Relaxed structures from a DFT study of Al in place of Zn at the 180° domain wall on (21-30) in wurtzite ZnO

They can include metastable forms and reference structures, such as a clean host or a free molecule. Learned potentials proposed many of the starting structures, and made any amorphous part.

The defect with the wall at one place (AlO108Zn107, charge +1), relaxed in r2SCAN+rVV10:
216
Lattice="10.3901 0 0 0 8.5351 0 -0.0003 3.0373 28.6637" pbc="T T T"
O 2.842 0.244 0.378
O 8.042 0.242 0.38
Zn 4.87 0.254 0.4
Zn 10.069 0.254 0.392
O 0.245 2.066 0.742
O 5.442 2.064 0.747
Zn 7.47 2.05 0.762
Zn 2.274 2.053 0.759
O 2.842 5.738 1.454
Zn 4.868 5.739 1.476
O 8.04 5.737 1.456
Zn 10.065 5.738 1.472
O 0.27 7.564 1.785
Zn 2.244 7.561 1.785
O 5.465 7.564 1.789
Zn 7.44 7.559 1.786
O 2.867 2.685 2.499
Zn 4.839 2.684 2.499
O 8.063 2.685 2.5
Zn 10.035 2.684 2.497
O 0.271 4.51 2.852
Zn 2.244 4.514 2.85
O 5.466 4.509 2.853
Zn 7.439 4.513 2.85
O 2.866 8.173 3.549
O 8.062 8.173 3.55
Zn 4.838 8.175 3.558
Zn 10.033 8.175 3.556
O 0.27 1.466 3.908
Zn 2.242 1.464 3.913
O 5.465 1.466 3.91
Zn 7.437 1.464 3.914
O 2.867 5.122 4.612
Zn 4.838 5.122 4.617
O 8.063 5.122 4.612
Zn 10.034 5.122 4.617
O 0.27 6.952 4.96
Zn 2.244 6.953 4.96
O 5.466 6.952 4.96
Zn 7.439 6.952 4.959
O 2.868 2.073 5.674
Zn 4.841 2.072 5.673
O 8.064 2.073 5.674
Zn 10.037 2.072 5.673
O 0.27 3.903 6.023
Zn 2.24 3.903 6.016
O 5.465 3.903 6.022
Zn 7.436 3.903 6.015
O 2.866 7.558 6.725
Zn 4.839 7.56 6.719
O 8.062 7.557 6.724
Zn 10.034 7.56 6.721
Zn 2.239 0.849 7.075
Zn 7.434 0.849 7.074
O 0.268 0.852 7.085
O 5.463 0.851 7.083
O 2.867 4.515 7.782
Zn 4.839 4.511 7.782
O 8.063 4.515 7.78
Zn 10.036 4.511 7.784
O 0.268 6.34 8.139
Zn 2.241 6.341 8.136
O 5.464 6.339 8.135
Zn 7.436 6.34 8.134
O 2.865 1.462 8.846
Zn 4.84 1.465 8.846
O 8.062 1.461 8.843
Zn 10.037 1.465 8.849
O 0.243 3.289 9.184
Zn 2.269 3.287 9.161
O 5.439 3.288 9.178
Zn 7.463 3.285 9.155
O 2.84 6.959 9.892
Zn 4.868 6.972 9.873
O 8.041 6.957 9.888
Zn 10.069 6.971 9.88
Zn 2.272 8.772 10.235
Zn 7.467 8.769 10.229
O 0.243 8.782 10.258
O 5.44 8.78 10.251
Zn 0.276 3.91 11.037
O 2.305 3.898 11.039
Zn 5.47 3.91 11.031
O 7.501 3.896 11.033
Zn 2.873 5.707 11.396
O 4.903 5.721 11.4
Zn 8.069 5.704 11.389
O 10.1 5.722 11.412
Zn 0.285 9.392 12.114
O 2.312 9.389 12.11
Zn 5.48 9.393 12.107
O 7.508 9.387 12.104
Zn 2.916 2.676 12.418
O 4.89 2.683 12.443
Zn 8.11 2.674 12.409
O 10.086 2.684 12.452
Zn 0.326 6.34 13.144
Zn 5.522 6.343 13.128
O 2.297 6.338 13.161
O 7.496 6.339 13.152
Zn 2.924 8.168 13.485
O 4.897 8.166 13.51
Zn 8.122 8.167 13.477
O 10.095 8.168 13.524
Zn 0.348 3.294 14.191
O 2.315 3.292 14.209
Zn 5.536 3.295 14.186
O 7.507 3.29 14.197
Zn 2.948 5.117 14.544
Zn 8.134 5.113 14.532
O 4.917 5.123 14.564
O 10.108 5.116 14.592
Zn 5.545 8.781 15.249
Zn 0.349 8.79 15.261
O 2.318 8.778 15.272
O 7.517 8.777 15.262
Zn 2.953 2.072 15.595
O 4.925 2.076 15.616
Zn 8.141 2.071 15.581
O 10.117 2.093 15.637
Zn 0.367 5.742 16.307
O 2.328 5.726 16.33
Zn 5.562 5.726 16.304
O 7.543 5.718 16.323
Zn 2.972 7.559 16.649
Zn 8.147 7.558 16.645
O 4.941 7.554 16.672
O 10.121 7.554 16.682
Zn 0.371 2.668 17.376
O 2.334 2.68 17.382
Zn 5.569 2.684 17.357
O 7.552 2.689 17.368
Zn 2.968 4.501 17.703
O 4.924 4.511 17.733
Zn 8.163 4.507 17.708
O 10.195 4.557 17.879
Zn 0.378 8.165 18.414
O 2.34 8.156 18.427
Zn 5.573 8.162 18.421
O 7.555 8.155 18.432
Zn 2.987 9.984 18.766
O 4.957 9.994 18.773
Zn 8.152 9.992 18.767
O 10.132 9.979 18.785
Al 0.381 5.12 19.473
O 2.17 5.117 19.473
Zn 5.589 5.119 19.472
O 7.561 5.117 19.47
O 10.199 6.783 19.794
Zn 2.974 6.949 19.827
O 4.929 6.932 19.823
Zn 8.167 6.942 19.826
Zn 0.385 10.611 20.524
O 2.345 10.611 20.519
Zn 5.574 10.613 20.534
O 7.556 10.619 20.529
O 10.197 4.008 20.747
Zn 2.972 3.896 20.88
O 4.928 3.909 20.864
Zn 8.165 3.901 20.881
Zn 0.373 7.565 21.594
O 2.334 7.552 21.57
Zn 5.571 7.559 21.586
O 7.553 7.555 21.566
Zn 2.972 9.384 21.938
O 4.943 9.386 21.923
Zn 8.149 9.388 21.948
O 10.13 9.392 21.898
Zn 0.371 4.528 22.643
O 2.331 4.515 22.614
Zn 5.563 4.51 22.641
O 7.544 4.506 22.617
Zn 2.968 6.341 23.001
O 4.937 6.338 22.978
Zn 8.143 6.34 23.007
O 10.117 6.343 22.966
Zn 0.354 9.989 23.698
O 2.324 9.992 23.678
Zn 5.544 9.993 23.709
O 7.519 9.99 23.69
Zn 2.952 3.287 24.039
O 4.921 3.292 24.026
Zn 8.139 3.283 24.05
O 10.114 3.292 23.991
O 2.314 6.943 24.736
O 7.509 6.943 24.744
Zn 0.344 6.949 24.755
Zn 5.537 6.949 24.762
Zn 2.938 8.771 25.107
O 4.907 8.774 25.096
Zn 8.133 8.769 25.114
O 10.104 8.775 25.085
Zn 0.326 3.893 25.797
O 2.298 3.898 25.777
Zn 5.523 3.898 25.814
O 7.497 3.899 25.786
O 4.896 5.724 26.148
O 10.093 5.721 26.136
Zn 2.924 5.721 26.169
Zn 8.121 5.722 26.174
Zn 0.317 9.388 26.878
O 2.291 9.381 26.851
Zn 5.511 9.389 26.884
O 7.486 9.379 26.856
Zn 2.881 11.207 27.184
O 4.909 11.211 27.188
Zn 8.075 11.204 27.189
O 10.103 11.213 27.176
O 2.307 6.343 27.898
O 7.504 6.341 27.903
Zn 0.278 6.356 27.901
Zn 5.473 6.357 27.909
Zn 2.873 8.155 28.263
O 4.903 8.166 28.263
Zn 8.068 8.153 28.267
O 10.098 8.166 28.257

The defect with the wall at one place (AlO108Zn107, charge +1), relaxed in r2SCAN+rVV10:
216
Lattice="10.3901 0 0 0 8.5351 0 -0.0003 3.0373 28.6637" pbc="T T T"
O 2.883 0.243 0.399
O 8.079 0.244 0.405
Zn 4.914 0.258 0.398
Zn 10.108 0.258 0.404
O 0.284 2.069 0.78
Zn 2.315 2.05 0.755
O 5.48 2.068 0.767
Zn 7.511 2.053 0.762
O 2.875 5.734 1.47
Zn 4.904 5.742 1.474
O 8.072 5.736 1.477
Zn 10.098 5.74 1.481
O 0.298 7.567 1.82
Zn 2.273 7.555 1.775
O 5.493 7.567 1.81
Zn 7.467 7.558 1.783
O 2.887 2.686 2.519
Zn 4.861 2.691 2.495
O 8.086 2.685 2.527
Zn 10.058 2.688 2.51
Zn 2.261 4.514 2.844
O 0.288 4.516 2.891
O 5.486 4.514 2.877
Zn 7.459 4.516 2.851
O 2.877 8.172 3.564
Zn 4.848 8.178 3.553
O 8.068 8.174 3.575
Zn 10.035 8.177 3.557
Zn 2.251 1.46 3.899
O 5.467 1.471 3.931
Zn 7.436 1.464 3.91
O 0.276 1.464 3.958
O 2.867 5.125 4.63
Zn 4.839 5.129 4.616
O 8.066 5.126 4.638
Zn 10.036 5.137 4.628
Zn 2.244 6.954 4.948
O 0.267 6.976 5.004
O 5.459 6.959 4.982
Zn 7.431 6.954 4.961
O 2.842 2.066 5.689
Zn 4.823 2.074 5.67
O 8.057 2.074 5.696
Zn 10.018 2.09 5.673
O 0.264 3.902 6.049
Zn 2.238 3.906 6.012
O 5.444 3.902 6.039
Zn 7.413 3.906 6.016
O 2.833 7.572 6.735
Zn 4.816 7.567 6.724
O 8.052 7.563 6.748
Zn 10.014 7.551 6.742
Zn 7.416 0.848 7.07
Zn 2.221 0.854 7.074
O 5.461 0.859 7.099
O 0.19 0.905 7.245
O 2.831 4.504 7.798
Zn 4.812 4.51 7.787
O 8.045 4.504 7.793
Zn 10.007 4.514 7.78
Zn 2.232 6.34 8.133
O 5.428 6.342 8.139
Zn 7.397 6.332 8.132
O 0.253 6.327 8.152
O 2.825 1.465 8.836
Zn 4.795 1.468 8.838
O 8.214 1.466 8.839
Al 10.004 1.468 8.839
O 0.186 3.132 9.16
Zn 2.217 3.291 9.192
O 5.456 3.281 9.19
Zn 7.411 3.295 9.193
O 2.829 6.968 9.895
Zn 4.811 6.961 9.9
O 8.04 6.96 9.885
Zn 10 6.96 9.892
O 0.188 8.89 10.114
Zn 2.22 8.785 10.248
O 5.457 8.793 10.23
Zn 7.411 8.777 10.249
O 2.832 3.903 10.932
O 8.05 3.901 10.936
Zn 4.814 3.907 10.953
Zn 10.012 3.914 10.961
O 0.255 5.74 11.266
Zn 2.235 5.736 11.314
O 5.441 5.734 11.29
Zn 7.411 5.732 11.303
O 2.841 9.389 11.984
Zn 4.821 9.394 12.008
O 8.054 9.398 11.981
Zn 10.015 9.412 12.013
O 0.267 2.692 12.333
O 5.446 2.687 12.345
Zn 2.242 2.688 12.373
Zn 7.415 2.689 12.367
O 8.059 6.34 13.044
O 2.865 6.338 13.056
Zn 4.84 6.342 13.077
Zn 10.029 6.336 13.065
O 0.27 8.174 13.358
Zn 2.245 8.166 13.416
O 5.462 8.176 13.392
Zn 7.432 8.17 13.406
O 2.875 3.29 14.11
Zn 4.847 3.297 14.13
O 8.07 3.29 14.102
Zn 10.04 3.297 14.123
O 0.279 5.124 14.452
Zn 2.25 5.116 14.481
O 5.476 5.123 14.463
Zn 7.445 5.119 14.474
O 8.085 8.78 15.143
O 2.886 8.781 15.152
Zn 4.86 8.781 15.182
Zn 10.057 8.776 15.165
O 0.29 2.069 15.503
Zn 2.263 2.069 15.541
O 5.488 2.072 15.514
Zn 7.459 2.069 15.535
O 2.897 5.726 16.222
O 8.092 5.728 16.217
Zn 10.066 5.736 16.246
Zn 4.872 5.736 16.252
O 0.28 7.56 16.543
Zn 2.309 7.551 16.555
O 5.475 7.559 16.555
Zn 7.503 7.554 16.55
O 2.88 2.688 17.269
Zn 4.911 2.705 17.277
O 8.077 2.69 17.264
Zn 10.106 2.704 17.269
O 0.286 4.513 17.625
Zn 2.316 4.5 17.634
O 5.481 4.514 17.631
Zn 7.511 4.502 17.63
Zn 0.317 8.174 18.423
O 2.345 8.161 18.41
Zn 5.517 8.174 18.431
O 7.545 8.163 18.407
Zn 2.916 9.968 18.792
O 4.944 9.985 18.777
Zn 8.112 9.972 18.789
O 10.141 9.986 18.772
Zn 0.321 5.123 19.504
O 2.347 5.12 19.486
Zn 5.519 5.125 19.507
O 7.544 5.121 19.484
Zn 2.947 6.943 19.816
O 4.922 6.949 19.819
Zn 8.143 6.944 19.815
O 10.118 6.95 19.815
Zn 0.352 10.603 20.528
O 2.324 10.604 20.53
Zn 5.548 10.604 20.53
O 7.52 10.604 20.529
Zn 2.948 3.897 20.881
O 4.921 3.894 20.884
Zn 8.144 3.898 20.88
O 10.116 3.894 20.883
Zn 0.354 7.559 21.587
O 2.326 7.557 21.579
Zn 5.55 7.56 21.589
O 7.521 7.557 21.579
Zn 2.95 9.383 21.944
O 4.923 9.386 21.941
Zn 8.146 9.383 21.944
O 10.118 9.386 21.939
Zn 0.353 4.506 22.648
O 2.325 4.506 22.642
Zn 5.549 4.506 22.649
O 7.52 4.506 22.642
Zn 2.948 6.336 22.99
O 4.922 6.337 22.991
Zn 8.143 6.337 22.99
O 10.117 6.337 22.991
Zn 0.35 9.991 23.704
O 2.324 9.992 23.704
Zn 5.546 9.992 23.705
O 7.52 9.992 23.704
Zn 2.951 3.287 24.045
Zn 8.147 3.287 24.047
O 4.923 3.288 24.053
O 10.118 3.288 24.054
Zn 0.353 6.944 24.752
O 2.325 6.941 24.755
Zn 5.548 6.945 24.751
O 7.521 6.941 24.756
Zn 2.953 8.768 25.104
O 4.924 8.771 25.115
Zn 8.148 8.768 25.105
O 10.119 8.771 25.117
Zn 0.351 3.895 25.815
O 2.324 3.899 25.81
Zn 5.548 3.896 25.813
O 7.52 3.899 25.812
Zn 2.95 5.724 26.164
O 4.923 5.725 26.167
Zn 8.146 5.725 26.166
O 10.118 5.725 26.17
Zn 0.35 9.385 26.88
O 2.324 9.379 26.873
Zn 5.547 9.385 26.877
O 7.521 9.381 26.876
Zn 2.922 11.203 27.185
O 4.947 11.208 27.21
Zn 8.117 11.206 27.191
O 10.143 11.209 27.215
O 2.344 6.341 27.919
O 7.545 6.343 27.922
Zn 0.317 6.356 27.911
Zn 5.517 6.358 27.904
Zn 2.918 8.152 28.259
O 4.945 8.166 28.283
Zn 8.113 8.156 28.265
O 10.142 8.167 28.289

The defect with the wall at one place (AlO108Zn107, charge +1), relaxed in r2SCAN+rVV10:
216
Lattice="10.3901 0 0 0 8.5351 0 -0.0003 3.0373 28.6637" pbc="T T T"
O 2.862 0.243 0.389
O 8.059 0.243 0.388
Zn 4.891 0.253 0.396
Zn 10.088 0.252 0.397
O 0.265 2.064 0.754
Zn 2.294 2.052 0.757
O 5.46 2.064 0.753
Zn 7.49 2.051 0.756
O 2.861 5.736 1.463
Zn 4.888 5.74 1.473
O 8.058 5.737 1.462
Zn 10.085 5.738 1.474
O 0.287 7.564 1.799
Zn 2.261 7.559 1.784
O 5.482 7.564 1.797
Zn 7.457 7.559 1.782
O 2.882 2.684 2.508
Zn 4.855 2.685 2.495
O 8.079 2.685 2.505
Zn 10.051 2.684 2.497
Zn 2.259 4.513 2.848
Zn 7.454 4.513 2.845
O 0.286 4.51 2.866
O 5.481 4.51 2.862
O 2.879 8.173 3.559
Zn 4.851 8.177 3.554
O 8.075 8.173 3.557
Zn 10.046 8.176 3.557
O 0.282 1.468 3.921
Zn 2.254 1.464 3.91
O 5.477 1.468 3.918
Zn 7.449 1.464 3.907
O 2.878 5.121 4.623
Zn 4.849 5.122 4.615
O 8.075 5.12 4.619
Zn 10.046 5.12 4.621
O 0.281 6.951 4.972
Zn 2.254 6.952 4.955
O 5.476 6.952 4.967
Zn 7.45 6.95 4.952
O 2.876 2.075 5.683
Zn 4.85 2.075 5.67
O 8.072 2.074 5.678
Zn 10.045 2.074 5.674
O 0.278 3.904 6.044
Zn 2.249 3.904 6.016
O 5.472 3.905 6.033
Zn 7.443 3.903 6.01
O 2.873 7.557 6.733
Zn 4.845 7.562 6.714
O 8.071 7.557 6.727
Zn 10.042 7.56 6.72
Zn 2.249 0.849 7.071
Zn 7.436 0.846 7.06
O 0.277 0.852 7.097
O 5.466 0.853 7.092
O 2.869 4.514 7.796
Zn 4.843 4.514 7.783
O 8.072 4.516 7.784
Zn 10.043 4.515 7.795
Zn 2.249 6.343 8.135
O 5.468 6.343 8.14
Zn 7.439 6.339 8.124
O 0.276 6.346 8.156
Zn 4.844 1.469 8.845
O 8.067 1.458 8.837
Zn 10.037 1.466 8.842
O 2.867 1.461 8.856
Zn 7.469 3.279 9.141
O 0.238 3.288 9.216
Zn 2.269 3.283 9.16
O 5.448 3.29 9.188
O 2.851 6.964 9.898
Zn 4.882 6.984 9.871
O 8.045 6.957 9.887
Zn 10.069 6.988 9.881
Zn 2.273 8.772 10.236
Zn 7.475 8.769 10.216
O 0.237 8.804 10.285
O 5.452 8.791 10.261
Zn 0.293 3.926 11.044
Zn 5.496 3.909 11.032
O 7.54 3.879 11.032
O 2.31 3.894 11.051
Zn 2.907 5.702 11.384
O 4.934 5.721 11.394
Zn 8.07 5.703 11.377
O 10.103 5.722 11.411
Zn 0.301 9.388 12.134
O 2.317 9.389 12.12
Zn 5.513 9.402 12.111
O 7.556 9.394 12.095
Zn 2.938 2.666 12.406
Zn 8.133 2.673 12.412
O 4.896 2.689 12.451
O 10.168 2.735 12.603
Zn 0.353 6.344 13.124
O 2.315 6.33 13.146
Zn 5.544 6.339 13.131
O 7.524 6.327 13.15
O 10.104 8.149 13.518
Zn 2.961 8.157 13.482
O 4.931 8.167 13.499
Zn 8.125 8.161 13.482
Al 0.363 3.297 14.197
O 2.152 3.292 14.191
Zn 5.572 3.299 14.193
O 7.541 3.289 14.184
O 10.181 4.96 14.514
Zn 2.955 5.117 14.546
O 4.909 5.109 14.541
Zn 8.151 5.113 14.542
O 2.329 8.783 15.242
O 7.539 8.791 15.25
Zn 0.371 8.787 15.253
Zn 5.559 8.787 15.26
O 10.18 2.181 15.469
Zn 2.958 2.067 15.6
O 4.914 2.084 15.583
Zn 8.147 2.074 15.597
Zn 0.361 5.738 16.314
O 2.322 5.725 16.289
Zn 5.559 5.731 16.303
O 7.541 5.726 16.283
O 4.933 7.557 16.645
O 10.118 7.563 16.622
Zn 2.963 7.556 16.657
Zn 8.139 7.56 16.666
O 2.324 2.687 17.336
O 7.537 2.677 17.338
Zn 0.362 2.701 17.368
Zn 5.556 2.683 17.361
Zn 2.963 4.514 17.719
O 4.932 4.511 17.698
Zn 8.136 4.512 17.724
O 10.111 4.516 17.687
Zn 0.354 8.161 18.417
O 2.322 8.166 18.398
Zn 5.543 8.166 18.427
O 7.517 8.163 18.409
O 4.921 9.999 18.749
O 10.112 9.997 18.716
Zn 2.95 9.995 18.765
Zn 8.135 9.991 18.776
Zn 0.345 5.12 19.476
O 2.316 5.118 19.455
Zn 5.538 5.12 19.482
O 7.511 5.118 19.463
Zn 2.94 6.948 19.829
O 4.911 6.948 19.816
Zn 8.134 6.946 19.837
O 10.108 6.948 19.805
Zn 0.338 10.598 20.517
O 2.309 10.601 20.506
Zn 5.535 10.603 20.534
O 7.509 10.602 20.515
Zn 2.935 3.895 20.881
O 4.907 3.896 20.867
Zn 8.132 3.896 20.886
O 10.104 3.892 20.857
Zn 0.337 7.555 21.587
O 2.308 7.556 21.573
Zn 5.53 7.557 21.593
O 7.503 7.556 21.578
Zn 2.931 9.386 21.937
O 4.904 9.386 21.926
Zn 8.127 9.384 21.943
O 10.101 9.386 21.915
Zn 0.333 4.503 22.636
O 2.305 4.506 22.625
Zn 5.528 4.506 22.643
O 7.501 4.506 22.629
Zn 2.93 6.334 22.994
O 4.903 6.334 22.985
Zn 8.126 6.334 22.998
O 10.099 6.332 22.979
Zn 0.33 9.991 23.696
O 2.304 9.991 23.687
Zn 5.525 9.992 23.704
O 7.5 9.992 23.692
Zn 2.93 3.286 24.043
O 4.902 3.288 24.039
Zn 8.126 3.286 24.046
O 10.097 3.286 24.034
O 2.304 6.941 24.745
O 7.499 6.941 24.747
Zn 0.332 6.943 24.75
Zn 5.527 6.945 24.754
Zn 2.93 8.769 25.102
O 4.901 8.771 25.101
Zn 8.127 8.768 25.105
O 10.098 8.771 25.096
Zn 0.328 3.894 25.809
O 2.301 3.898 25.796
Zn 5.523 3.895 25.812
O 7.496 3.898 25.798
Zn 2.927 5.723 26.166
O 4.899 5.723 26.156
Zn 8.123 5.723 26.168
O 10.095 5.723 26.154
Zn 0.326 9.384 26.873
O 2.301 9.379 26.861
Zn 5.521 9.385 26.876
O 7.496 9.379 26.862
Zn 2.894 11.204 27.186
O 4.92 11.207 27.196
Zn 8.09 11.204 27.187
O 10.117 11.206 27.195
O 2.323 6.343 27.909
O 7.518 6.344 27.909
Zn 0.294 6.355 27.904
Zn 5.489 6.356 27.905
Zn 2.891 8.156 28.262
O 4.92 8.165 28.271
Zn 8.088 8.155 28.262
O 10.117 8.165 28.27

The defect with the wall at one place (AlO108Zn107, charge +1), relaxed in r2SCAN+rVV10:
216
Lattice="10.3901 0 0 0 8.5351 0 -0.0003 3.0373 28.6637" pbc="T T T"
O 2.863 0.243 0.389
O 8.059 0.242 0.39
Zn 4.892 0.253 0.398
Zn 10.088 0.252 0.397
O 0.266 2.065 0.752
Zn 2.295 2.052 0.755
O 5.461 2.064 0.751
Zn 7.49 2.052 0.755
O 2.863 5.736 1.464
Zn 4.889 5.739 1.474
O 8.059 5.735 1.465
Zn 10.086 5.738 1.475
O 0.288 7.564 1.8
Zn 2.263 7.558 1.784
O 5.483 7.564 1.799
Zn 7.458 7.558 1.784
O 2.884 2.686 2.505
Zn 4.856 2.686 2.493
O 8.08 2.686 2.504
Zn 10.052 2.685 2.494
O 0.287 4.51 2.868
Zn 2.261 4.514 2.851
O 5.483 4.51 2.865
Zn 7.456 4.513 2.851
O 2.882 8.172 3.56
Zn 4.853 8.175 3.557
O 8.077 8.172 3.559
Zn 10.049 8.174 3.559
O 0.285 1.467 3.916
Zn 2.256 1.464 3.906
O 5.48 1.467 3.913
Zn 7.451 1.464 3.904
O 2.882 5.121 4.625
Zn 4.854 5.122 4.618
O 8.078 5.12 4.625
Zn 10.049 5.12 4.623
O 0.284 6.952 4.975
Zn 2.258 6.952 4.958
O 5.48 6.952 4.971
Zn 7.453 6.951 4.956
O 2.88 2.076 5.676
Zn 4.853 2.075 5.663
O 8.077 2.075 5.673
Zn 10.049 2.075 5.667
O 0.282 3.903 6.047
Zn 2.255 3.904 6.022
O 5.479 3.902 6.036
Zn 7.452 3.901 6.022
O 2.879 7.56 6.735
Zn 4.852 7.559 6.723
O 8.075 7.557 6.734
Zn 10.048 7.558 6.727
O 0.282 0.855 7.09
Zn 2.253 0.854 7.066
O 5.473 0.856 7.085
Zn 7.443 0.851 7.058
O 2.877 4.511 7.799
Zn 4.849 4.513 7.78
O 8.075 4.506 7.8
Zn 10.046 4.515 7.793
Zn 2.251 6.34 8.126
O 5.471 6.341 8.149
Zn 7.441 6.334 8.119
O 0.279 6.345 8.16
O 2.874 1.466 8.847
Zn 4.848 1.463 8.834
O 8.069 1.464 8.835
Zn 10.039 1.466 8.831
O 0.279 3.287 9.227
Zn 2.252 3.29 9.191
O 5.474 3.291 9.209
Zn 7.444 3.284 9.189
O 8.073 6.94 9.901
O 2.874 6.958 9.908
Zn 4.851 6.956 9.903
Zn 10.044 6.967 9.908
Zn 2.267 8.778 10.216
O 5.451 8.779 10.242
Zn 7.471 8.763 10.196
O 0.235 8.8 10.268
Zn 4.868 3.932 10.932
Zn 10.088 3.935 10.946
O 2.839 3.913 10.962
O 8.083 3.89 10.955
O 0.249 5.741 11.324
Zn 2.281 5.732 11.282
O 5.464 5.731 11.309
Zn 7.487 5.709 11.275
Zn 0.284 9.399 12.112
O 2.303 9.383 12.106
Zn 5.494 9.401 12.085
O 7.54 9.384 12.079
Zn 2.891 2.647 12.442
Zn 8.065 2.653 12.44
O 4.9 2.672 12.464
O 10.174 2.728 12.601
O 2.321 6.335 13.164
Zn 5.512 6.343 13.164
O 7.553 6.322 13.154
Zn 0.306 6.354 13.172
Zn 2.951 8.153 13.471
O 4.924 8.168 13.491
Zn 8.112 8.155 13.47
O 10.093 8.162 13.509
Al 0.353 3.296 14.185
O 2.144 3.294 14.193
Zn 5.555 3.295 14.186
O 7.525 3.288 14.192
O 10.171 4.957 14.515
Zn 2.947 5.123 14.541
O 4.902 5.107 14.546
Zn 8.139 5.112 14.539
Zn 0.366 8.794 15.246
O 2.324 8.789 15.235
O 7.533 8.792 15.242
Zn 5.553 8.792 15.252
O 10.176 2.186 15.468
Zn 2.955 2.067 15.607
O 4.908 2.086 15.588
Zn 8.145 2.071 15.601
Zn 0.36 5.738 16.319
O 2.319 5.724 16.291
Zn 5.557 5.731 16.309
O 7.537 5.725 16.285
Zn 2.958 7.558 16.648
O 4.929 7.559 16.638
O 10.116 7.565 16.613
Zn 8.134 7.561 16.657
O 2.32 2.689 17.338
O 7.535 2.678 17.34
Zn 0.359 2.702 17.366
Zn 5.554 2.683 17.364
Zn 2.961 4.515 17.72
O 4.93 4.512 17.7
Zn 8.133 4.513 17.725
O 10.108 4.517 17.689
Zn 0.352 8.161 18.411
O 2.321 8.166 18.392
Zn 5.541 8.166 18.421
O 7.515 8.163 18.403
O 10.111 9.997 18.715
Zn 2.948 9.995 18.765
O 4.919 9.999 18.75
Zn 8.134 9.99 18.776
Zn 0.344 5.121 19.478
O 2.315 5.119 19.457
Zn 5.537 5.121 19.484
O 7.51 5.119 19.465
O 4.91 6.95 19.812
Zn 8.133 6.948 19.833
Zn 2.939 6.95 19.826
O 10.107 6.95 19.801
Zn 0.337 10.598 20.515
O 2.309 10.602 20.506
Zn 5.534 10.603 20.534
O 7.508 10.602 20.515
Zn 2.934 3.895 20.881
O 4.906 3.896 20.868
Zn 8.131 3.896 20.887
O 10.104 3.892 20.857
Zn 0.336 7.555 21.584
O 2.307 7.556 21.57
Zn 5.53 7.557 21.591
O 7.503 7.556 21.576
Zn 2.931 9.386 21.937
O 4.904 9.386 21.927
Zn 8.127 9.384 21.944
O 10.1 9.386 21.914
Zn 0.333 4.503 22.637
O 2.305 4.506 22.626
Zn 5.528 4.506 22.644
O 7.501 4.506 22.63
Zn 2.93 6.335 22.992
O 4.902 6.335 22.983
Zn 8.125 6.335 22.997
O 10.098 6.333 22.976
Zn 0.33 9.991 23.696
O 2.303 9.992 23.688
Zn 5.525 9.992 23.704
O 7.499 9.992 23.692
Zn 2.93 3.287 24.044
O 4.901 3.288 24.039
Zn 8.126 3.286 24.046
O 10.097 3.287 24.034
Zn 0.332 6.943 24.748
O 2.304 6.941 24.743
O 7.499 6.942 24.746
Zn 5.527 6.945 24.753
Zn 2.93 8.769 25.103
O 4.901 8.771 25.102
Zn 8.127 8.768 25.106
O 10.098 8.771 25.096
Zn 0.328 3.894 25.809
O 2.301 3.898 25.796
Zn 5.523 3.895 25.812
O 7.496 3.898 25.799
Zn 2.927 5.724 26.165
O 4.899 5.723 26.155
Zn 8.123 5.723 26.166
O 10.095 5.723 26.152
Zn 0.326 9.384 26.874
O 2.301 9.379 26.861
Zn 5.521 9.385 26.877
O 7.496 9.379 26.863
Zn 2.894 11.204 27.187
O 4.92 11.207 27.197
Zn 8.09 11.204 27.188
O 10.116 11.207 27.196
O 2.323 6.344 27.907
O 7.518 6.344 27.908
Zn 0.294 6.356 27.902
Zn 5.489 6.357 27.904
Zn 2.892 8.156 28.263
O 4.92 8.165 28.272
Zn 8.088 8.155 28.264
O 10.117 8.166 28.271
